Relaxed structures from a DFT study of Ru(EtCp)2 adsorbed on Ru(0001), with a quarter layer of O in hcp hollows (2×2)

They can include metastable forms and reference structures, such as a clean host or a free molecule. Learned potentials proposed many of the starting structures, and made any amorphous part.

A slab (C14H18O4Ru65), relaxed in r2SCAN+rVV10 with the first 32 atoms held:
101
Lattice="10.788 0 0 -5.394 9.3427 0 0 0 31" pbc="T T F"
Ru 0 1.557 5
Ru 2.697 1.557 5
Ru 5.394 1.557 5
Ru 8.091 1.557 5
Ru -1.349 3.893 5
Ru 1.349 3.893 5
Ru 4.045 3.893 5
Ru 6.743 3.893 5
Ru -2.697 6.229 5
Ru 0 6.229 5
Ru 2.697 6.229 5
Ru 5.394 6.229 5
Ru -4.045 8.564 5
Ru -1.349 8.564 5
Ru 1.349 8.564 5
Ru 4.045 8.564 5
Ru 1.349 0.779 7.126
Ru 4.045 0.779 7.126
Ru 6.743 0.779 7.126
Ru 9.44 0.779 7.126
Ru 0 3.114 7.126
Ru 2.697 3.114 7.126
Ru 5.394 3.114 7.126
Ru 8.091 3.114 7.126
Ru -1.349 5.45 7.126
Ru 1.349 5.45 7.126
Ru 4.045 5.45 7.126
Ru 6.743 5.45 7.126
Ru -2.697 7.786 7.126
Ru 0 7.786 7.126
Ru 2.697 7.786 7.126
Ru 5.394 7.786 7.126
Ru 0.007 1.553 9.213
Ru 5.4 1.554 9.218
Ru -2.692 6.225 9.212
Ru 2.704 6.224 9.214
Ru 2.706 1.531 9.268
Ru 8.095 1.528 9.272
Ru -1.322 3.905 9.272
Ru 1.324 3.909 9.265
Ru 4.074 3.9 9.273
Ru 6.719 3.905 9.278
Ru 0.005 6.2 9.27
Ru 5.401 6.199 9.273
Ru -4.018 8.57 9.268
Ru -1.372 8.578 9.27
Ru 1.377 8.575 9.27
Ru 4.02 8.578 9.267
Ru 1.422 0.718 11.341
Ru 2.7 3.111 11.312
Ru 8.096 3.115 11.287
Ru -0.012 3.204 11.342
Ru 0 7.785 11.266
Ru 5.394 7.785 11.265
Ru 3.976 0.722 11.36
Ru 6.825 0.723 11.361
Ru 9.361 0.727 11.355
Ru 5.403 3.204 11.363
Ru -1.264 5.413 11.357
Ru 1.265 5.424 11.354
Ru 4.133 5.414 11.353
Ru 6.665 5.41 11.365
Ru -2.698 7.872 11.364
Ru 2.698 7.872 11.364
O -0.006 1.559 12.485
O 5.409 1.552 12.494
O -2.688 6.222 12.507
O 2.701 6.225 12.504
H 1.912 3.52 13.057
H 8.761 3.47 13.577
C 2.73 2.998 13.652
H 1.84 0.946 13.986
H 7.534 2.321 14.178
C 2.487 1.742 14.326
H 3.965 4.769 14.286
C 8.307 3.03 14.486
C 3.62 3.767 14.491
H -0.37 5.02 14.507
H 9.869 1.575 14.719
H -1.296 8.539 14.751
H 7.826 3.856 15.015
C 9.376 2.337 15.328
C -0.025 4.573 15.432
C 3.278 1.705 15.508
H 5.43 0.005 15.573
C 3.965 2.957 15.606
Ru 1.791 3.351 15.579
C -0.934 8.87 15.729
C -0.394 3.277 15.92
H 8.888 1.807 16.153
H 1.333 6.151 16.247
C 3.466 0.502 16.372
H 4.637 3.236 16.405
C 0.881 5.176 16.353
H -0.792 7.987 16.355
H 2.504 0.002 16.515
C 0.31 3.086 17.154
H 3.819 0.809 17.36
C 1.093 4.254 17.423
H 0.239 2.212 17.784
H 1.719 4.414 18.287

A slab (C14H18O4Ru65), relaxed in r2SCAN+rVV10 with the first 32 atoms held:
101
Lattice="10.788 0 0 -5.394 9.3427 0 0 0 31" pbc="T T F"
Ru 0 1.557 5
Ru 2.697 1.557 5
Ru 5.394 1.557 5
Ru 8.091 1.557 5
Ru -1.349 3.893 5
Ru 1.349 3.893 5
Ru 4.045 3.893 5
Ru 6.743 3.893 5
Ru -2.697 6.229 5
Ru 0 6.229 5
Ru 2.697 6.229 5
Ru 5.394 6.229 5
Ru -4.045 8.564 5
Ru -1.349 8.564 5
Ru 1.349 8.564 5
Ru 4.045 8.564 5
Ru 1.349 0.779 7.126
Ru 4.045 0.779 7.126
Ru 6.743 0.779 7.126
Ru 9.44 0.779 7.126
Ru 0 3.114 7.126
Ru 2.697 3.114 7.126
Ru 5.394 3.114 7.126
Ru 8.091 3.114 7.126
Ru -1.349 5.45 7.126
Ru 1.349 5.45 7.126
Ru 4.045 5.45 7.126
Ru 6.743 5.45 7.126
Ru -2.697 7.786 7.126
Ru 0 7.786 7.126
Ru 2.697 7.786 7.126
Ru 5.394 7.786 7.126
Ru 0.006 1.554 9.218
Ru 5.401 1.553 9.214
Ru -2.69 6.224 9.215
Ru 2.703 6.226 9.213
Ru 2.705 1.528 9.268
Ru 8.098 1.535 9.274
Ru -1.326 3.9 9.28
Ru 1.323 3.908 9.27
Ru 4.072 3.904 9.269
Ru 6.722 3.907 9.274
Ru 0.005 6.199 9.272
Ru 5.398 6.2 9.27
Ru -4.016 8.573 9.269
Ru -1.373 8.579 9.265
Ru 1.377 8.571 9.266
Ru 4.022 8.579 9.268
Ru 6.812 0.719 11.343
Ru 2.697 3.114 11.266
Ru 8.088 3.113 11.321
Ru 5.376 3.201 11.349
Ru 0 7.786 11.264
Ru 5.394 7.786 11.267
Ru 1.446 0.726 11.355
Ru 3.973 0.735 11.364
Ru 9.373 0.722 11.356
Ru 0.015 3.208 11.359
Ru -1.261 5.413 11.359
Ru 1.273 5.409 11.365
Ru 4.127 5.404 11.363
Ru 6.659 5.42 11.355
Ru -2.696 7.873 11.362
Ru 2.695 7.875 11.359
O 0.035 1.553 12.471
O 5.404 1.559 12.505
O -2.7 6.228 12.501
O 2.703 6.231 12.503
H 7.123 3.314 13.369
C 8.086 2.993 13.787
H 7.86 0.752 13.927
C 8.395 1.645 14.216
H -1.774 4.953 14.38
C -1.784 3.877 14.467
H 3.587 4.66 14.452
H 3.873 8.26 14.546
H 5.33 4.892 14.576
H 0.418 0.42 14.932
H 4.631 2.461 14.896
C 9.543 1.694 15.058
C 4.436 4.599 15.134
C -0.889 3.07 15.219
C 10.318 0.523 15.57
C 4.149 8.555 15.563
C 4.576 3.196 15.707
H -0.058 3.432 15.807
H 4.275 5.337 15.924
Ru 7.841 2.779 15.952
H 4.755 7.75 15.98
H 3.231 8.636 16.151
H 3.673 2.948 16.279
H -0.103 0.747 16.576
C 5.76 3.015 16.607
H 5.882 0.79 16.775
C 6.273 1.757 17.057
H 6.447 5.101 17.058
C 6.569 4.039 17.202
C 7.385 1.998 17.92
C 7.569 3.415 18.009
H 7.979 1.248 18.419
H 8.326 3.921 18.589

A slab (C14H18O4Ru65), relaxed in r2SCAN+rVV10 with the first 32 atoms held:
101
Lattice="10.788 0 0 -5.394 9.3427 0 0 0 31" pbc="T T F"
Ru 0 1.557 5
Ru 2.697 1.557 5
Ru 5.394 1.557 5
Ru 8.091 1.557 5
Ru -1.349 3.893 5
Ru 1.349 3.893 5
Ru 4.045 3.893 5
Ru 6.743 3.893 5
Ru -2.697 6.229 5
Ru 0 6.229 5
Ru 2.697 6.229 5
Ru 5.394 6.229 5
Ru -4.045 8.564 5
Ru -1.349 8.564 5
Ru 1.349 8.564 5
Ru 4.045 8.564 5
Ru 1.349 0.779 7.126
Ru 4.045 0.779 7.126
Ru 6.743 0.779 7.126
Ru 9.44 0.779 7.126
Ru 0 3.114 7.126
Ru 2.697 3.114 7.126
Ru 5.394 3.114 7.126
Ru 8.091 3.114 7.126
Ru -1.349 5.45 7.126
Ru 1.349 5.45 7.126
Ru 4.045 5.45 7.126
Ru 6.743 5.45 7.126
Ru -2.697 7.786 7.126
Ru 0 7.786 7.126
Ru 2.697 7.786 7.126
Ru 5.394 7.786 7.126
Ru 0.007 1.553 9.215
Ru 5.4 1.554 9.213
Ru -2.691 6.225 9.218
Ru 2.704 6.225 9.214
Ru 2.704 1.529 9.272
Ru 8.096 1.528 9.27
Ru -1.32 3.904 9.27
Ru 1.324 3.907 9.266
Ru 4.074 3.9 9.27
Ru 6.719 3.907 9.271
Ru 0.005 6.199 9.27
Ru 5.402 6.203 9.271
Ru -4.019 8.571 9.272
Ru -1.373 8.578 9.272
Ru 1.375 8.575 9.27
Ru 4.022 8.578 9.265
Ru 2.696 3.115 11.265
Ru 8.091 3.113 11.266
Ru 4.123 5.388 11.347
Ru 0.001 7.786 11.269
Ru 5.399 7.783 11.319
Ru 2.681 7.872 11.348
Ru 1.437 0.744 11.351
Ru 3.97 0.735 11.365
Ru 6.823 0.733 11.362
Ru 9.355 0.752 11.354
Ru 0 3.202 11.363
Ru 5.395 3.2 11.365
Ru -1.263 5.4 11.364
Ru 1.269 5.402 11.359
Ru 6.672 5.394 11.362
Ru -2.684 7.875 11.362
O 0.003 1.556 12.5
O 5.402 1.552 12.507
O -2.685 6.223 12.492
O 2.699 6.218 12.486
H 4.665 8.273 13.062
C 5.463 7.736 13.671
H 1.543 7.878 13.959
H 4.412 5.798 14.147
H 1.449 0.101 14.187
C 5.127 6.555 14.434
H 8.176 0.99 14.465
C -4.372 8.49 14.457
H -0.822 7.857 14.717
H 5.284 0.115 14.948
C 1.325 7.83 15.033
H 1.347 6.769 15.299
C -0.067 8.417 15.277
C 8.382 0.464 15.39
C 5.91 6.544 15.622
C -4.09 7.74 15.629
Ru 4.568 8.308 15.574
C 2.399 8.556 15.776
H 6.736 4.735 16.33
H -0.331 8.382 16.337
C 9.294 0.878 16.402
H -0.89 1.772 16.385
H -3.394 8.033 16.401
H 5.005 4.875 16.55
C 5.943 5.434 16.623
C 2.963 8.207 17.046
C 3.891 9.226 17.428
H 2.722 7.32 17.613
C 6.17 5.892 18.057
H -3.659 6.399 18.167
H 4.478 9.245 18.334
H 5.386 6.587 18.364
H 6.166 5.041 18.74

A slab (C14H18O4Ru65), relaxed in r2SCAN+rVV10 with the first 32 atoms held:
101
Lattice="10.788 0 0 -5.394 9.3427 0 0 0 31" pbc="T T F"
Ru 0 1.557 5
Ru 2.697 1.557 5
Ru 5.394 1.557 5
Ru 8.091 1.557 5
Ru -1.349 3.893 5
Ru 1.349 3.893 5
Ru 4.045 3.893 5
Ru 6.743 3.893 5
Ru -2.697 6.229 5
Ru 0 6.229 5
Ru 2.697 6.229 5
Ru 5.394 6.229 5
Ru -4.045 8.564 5
Ru -1.349 8.564 5
Ru 1.349 8.564 5
Ru 4.045 8.564 5
Ru 1.349 0.779 7.126
Ru 4.045 0.779 7.126
Ru 6.743 0.779 7.126
Ru 9.44 0.779 7.126
Ru 0 3.114 7.126
Ru 2.697 3.114 7.126
Ru 5.394 3.114 7.126
Ru 8.091 3.114 7.126
Ru -1.349 5.45 7.126
Ru 1.349 5.45 7.126
Ru 4.045 5.45 7.126
Ru 6.743 5.45 7.126
Ru -2.697 7.786 7.126
Ru 0 7.786 7.126
Ru 2.697 7.786 7.126
Ru 5.394 7.786 7.126
Ru 0.006 1.554 9.213
Ru 5.401 1.552 9.213
Ru -2.69 6.225 9.214
Ru 2.703 6.226 9.217
Ru 2.701 1.526 9.272
Ru 8.096 1.528 9.268
Ru -1.32 3.903 9.276
Ru 1.322 3.907 9.271
Ru 4.074 3.904 9.27
Ru 6.718 3.906 9.271
Ru 0.005 6.2 9.28
Ru 5.399 6.198 9.271
Ru -4.017 8.575 9.273
Ru -1.372 8.578 9.271
Ru 1.375 8.573 9.272
Ru 4.021 8.577 9.265
Ru 6.826 0.736 11.342
Ru 9.372 0.732 11.344
Ru 2.698 3.113 11.265
Ru 8.09 3.114 11.292
Ru -0.001 7.785 11.301
Ru 5.395 7.786 11.265
Ru 1.431 0.729 11.366
Ru 3.962 0.741 11.355
Ru 0.008 3.198 11.361
Ru 5.386 3.202 11.355
Ru -1.264 5.4 11.356
Ru 1.276 5.394 11.36
Ru 4.131 5.399 11.362
Ru 6.661 5.412 11.357
Ru -2.705 7.872 11.359
Ru 2.705 7.87 11.359
O 0.001 1.552 12.502
O 5.404 1.551 12.493
O -2.692 6.215 12.494
O 2.701 6.212 12.488
H 8.028 3.643 13.368
H 0.076 7.37 13.352
H 2.692 9.123 13.741
H -0.117 9.082 13.87
H 8.433 1.994 14.011
C 8.167 3.016 14.282
C -0.012 8.065 14.251
H -2.156 7.853 14.432
H 6.046 2.735 14.468
C 2.518 8.543 14.639
H -1.765 3.465 14.79
C -1.258 7.655 15.018
C 1.264 7.961 15.018
C 6.881 3.062 15.093
H -1.248 6.591 15.26
H 6.669 4.103 15.371
C 3.493 8.221 15.628
H 4.532 8.516 15.613
H -1.315 8.223 15.95
C 6.901 2.224 16.334
C 1.479 7.279 16.259
Ru 7.287 0.07 16.513
H 4.772 1.563 16.46
C 2.847 7.445 16.636
H 0.732 6.739 16.821
C 5.758 1.575 16.902
H 9.007 2.36 17.093
C 7.998 2.002 17.23
H 3.309 7.049 17.527
C 6.14 0.968 18.136
C 7.529 1.232 18.34
H 5.497 0.411 18.799
H 8.121 0.909 19.182

A slab (C14H18O4Ru65), relaxed in rev-vdW-DF2 with the first 32 atoms held:
101
Lattice="10.8452 0 0 -5.4226 9.3922 0 0 0 31.1643" pbc="T T F"
Ru 0 1.565 5.027
Ru 2.711 1.565 5.027
Ru 5.423 1.565 5.027
Ru 8.134 1.565 5.027
Ru -1.356 3.914 5.027
Ru 1.356 3.914 5.027
Ru 4.066 3.914 5.027
Ru 6.779 3.914 5.027
Ru -2.711 6.262 5.027
Ru 0 6.262 5.027
Ru 2.711 6.262 5.027
Ru 5.423 6.262 5.027
Ru -4.066 8.609 5.027
Ru -1.356 8.609 5.027
Ru 1.356 8.609 5.027
Ru 4.066 8.609 5.027
Ru 1.356 0.783 7.164
Ru 4.066 0.783 7.164
Ru 6.779 0.783 7.164
Ru 9.49 0.783 7.164
Ru 0 3.131 7.164
Ru 2.711 3.131 7.164
Ru 5.423 3.131 7.164
Ru 8.134 3.131 7.164
Ru -1.356 5.479 7.164
Ru 1.356 5.479 7.164
Ru 4.066 5.479 7.164
Ru 6.779 5.479 7.164
Ru -2.711 7.827 7.164
Ru 0 7.827 7.164
Ru 2.711 7.827 7.164
Ru 5.423 7.827 7.164
Ru 2.717 1.543 9.32
Ru 8.139 1.537 9.316
Ru 0.006 1.562 9.265
Ru 5.428 1.562 9.268
Ru -1.331 3.924 9.316
Ru 1.334 3.927 9.318
Ru 4.089 3.919 9.322
Ru 6.755 3.926 9.317
Ru 0.004 6.234 9.317
Ru 5.428 6.234 9.317
Ru -2.706 6.258 9.264
Ru 2.717 6.258 9.265
Ru -4.042 8.617 9.315
Ru -1.378 8.623 9.316
Ru 1.382 8.618 9.316
Ru 4.044 8.622 9.314
Ru 8.134 3.131 11.328
Ru 0 7.826 11.329
Ru 5.422 7.827 11.327
Ru 1.424 0.724 11.406
Ru 3.998 0.727 11.415
Ru 6.867 0.731 11.419
Ru 9.414 0.74 11.423
Ru 2.713 3.127 11.383
Ru -0.019 3.215 11.41
Ru 5.437 3.219 11.419
Ru -1.277 5.434 11.421
Ru 4.152 5.445 11.411
Ru 6.704 5.438 11.423
Ru 1.274 5.452 11.414
Ru -2.714 7.912 11.42
Ru 2.711 7.911 11.424
O 5.44 1.555 12.547
O 0.001 1.567 12.568
O -2.706 6.261 12.572
O 2.713 6.256 12.571
H 1.95 3.523 13.296
C 2.816 3.004 13.791
H 2.003 0.913 14.13
H 4.172 4.745 14.299
H -0.85 8.489 14.347
C 2.723 1.687 14.393
C 3.87 3.718 14.488
H -0.853 3.618 14.562
H -0.183 5.252 14.561
H -2.629 5.328 15.006
H 0.556 9.342 15.019
C -0.634 4.483 15.212
C -0.367 8.806 15.287
C 3.755 1.562 15.375
C 4.452 2.817 15.428
C -1.944 5.019 15.809
Ru 2.326 3.17 15.915
H -0.095 7.901 15.851
C 4.112 0.306 16.11
H 5.295 3.039 16.08
C 0.353 4.078 16.263
H -2.232 9.14 16.348
H -2.441 4.25 16.42
H -1.755 5.891 16.454
H 1.588 5.936 16.554
H -0.224 1.95 16.7
C 1.376 4.908 16.842
C 0.418 2.802 16.92
H 4.585 0.567 17.071
C 2.065 4.149 17.844
C 1.472 2.841 17.891
H 2.885 4.501 18.464
H 1.765 2.029 18.552

A slab (C14H18O4Ru65), relaxed in vdW-DF2 with the first 32 atoms held:
101
Lattice="11.1785 0 0 -5.5893 9.6809 0 0 0 32.1222" pbc="T T F"
Ru 0 1.613 5.181
Ru 2.795 1.613 5.181
Ru 5.589 1.613 5.181
Ru 8.384 1.613 5.181
Ru -1.398 4.034 5.181
Ru 1.398 4.034 5.181
Ru 4.191 4.034 5.181
Ru 6.987 4.034 5.181
Ru -2.795 6.455 5.181
Ru 0 6.455 5.181
Ru 2.795 6.455 5.181
Ru 5.589 6.455 5.181
Ru -4.191 8.874 5.181
Ru -1.398 8.874 5.181
Ru 1.398 8.874 5.181
Ru 4.191 8.874 5.181
Ru 1.398 0.807 7.384
Ru 4.191 0.807 7.384
Ru 6.987 0.807 7.384
Ru 9.782 0.807 7.384
Ru 0 3.227 7.384
Ru 2.795 3.227 7.384
Ru 5.589 3.227 7.384
Ru 8.384 3.227 7.384
Ru -1.398 5.647 7.384
Ru 1.398 5.647 7.384
Ru 4.191 5.647 7.384
Ru 6.987 5.647 7.384
Ru -2.795 8.068 7.384
Ru 0 8.068 7.384
Ru 2.795 8.068 7.384
Ru 5.589 8.068 7.384
Ru 0.006 1.61 9.541
Ru 5.595 1.611 9.544
Ru -2.79 6.451 9.541
Ru 2.801 6.451 9.542
Ru 2.8 1.584 9.611
Ru 8.389 1.58 9.608
Ru -1.368 4.049 9.605
Ru 4.222 4.045 9.613
Ru 1.371 4.051 9.607
Ru 6.956 4.051 9.606
Ru 0.004 6.421 9.607
Ru 5.594 6.421 9.609
Ru -4.16 8.886 9.607
Ru -1.426 8.892 9.605
Ru 1.429 8.888 9.608
Ru 4.163 8.892 9.604
Ru 2.797 3.228 11.701
Ru 8.383 3.228 11.668
Ru -0.001 8.069 11.668
Ru 5.588 8.069 11.668
Ru 1.486 0.74 11.766
Ru 4.109 0.746 11.771
Ru 7.087 0.751 11.78
Ru 9.694 0.757 11.781
Ru -0.016 3.328 11.761
Ru 5.6 3.332 11.776
Ru -1.302 5.593 11.779
Ru 1.301 5.611 11.768
Ru 4.295 5.602 11.772
Ru 6.9 5.599 11.781
Ru -2.796 8.166 11.78
Ru 2.794 8.172 11.78
O 0.013 1.615 12.909
O 5.599 1.612 12.897
O -2.786 6.448 12.917
O 2.797 6.45 12.906
H 1.96 3.427 13.842
C 2.785 3.189 14.512
H 2.595 0.961 14.802
H 3.614 5.222 15.003
C 3.043 1.897 15.103
H -0.996 2.808 15.078
H -0.813 4.556 15.086
C 3.591 4.164 15.209
H -0.023 9.595 15.183
H 7.959 3.92 15.32
C -1.08 3.697 15.712
H 6.639 1.113 15.902
C 5.894 0.346 16.131
C 4.026 2.062 16.135
C 4.353 3.462 16.196
C 8.629 3.852 16.183
Ru 2.123 3.235 16.635
H 0.785 9.242 16.72
H 8.32 2.995 16.788
H -2.676 4.757 16.783
C 4.694 0.951 16.907
C -0.101 3.586 16.856
H 5.071 3.904 16.871
H 3.965 0.162 17.118
H 0.551 5.707 17.2
H -0.114 1.392 17.325
C 0.609 4.669 17.49
C 0.256 2.379 17.557
H 5.038 1.335 17.873
C 1.174 2.713 18.609
C 1.393 4.133 18.567
H 2.022 4.698 19.237
H 1.609 2.024 19.315
